Relaxed structures from a DFT study of gaseous SiH2(NMe2)2; name: bis(dimethylamino)silane

They can include metastable forms and fragments. An ion may have rearranged or come apart. Learned potentials proposed many of the starting structures.

The cation of SiH2(NMe2)2 (4 C, 14 H, 2 N and 1 Si atoms, charge +1, doublet), relaxed in ωB97X-D3(BJ):
21
pbc="F F F"
Si 0.187 1.306 -0.729
H -0.082 1.411 -2.172
H 0.636 2.512 -0.016
C 1.964 -0.139 0.857
N 1.293 -0.009 -0.426
C 1.27 -1.21 -1.246
H 1.461 -0.89 1.493
H 3 -0.477 0.693
H 1.986 0.825 1.383
H 0.798 -1.007 -2.216
H 2.304 -1.55 -1.419
H 0.727 -2.027 -0.737
C -2.039 -0.368 -0.574
N -1.207 0.629 0.08
C -1.339 0.705 1.526
H -1.788 -1.385 -0.223
H -1.917 -0.318 -1.664
H -3.096 -0.178 -0.325
H -2.393 0.897 1.785
H -0.722 1.519 1.929
H -1.044 -0.248 2.001
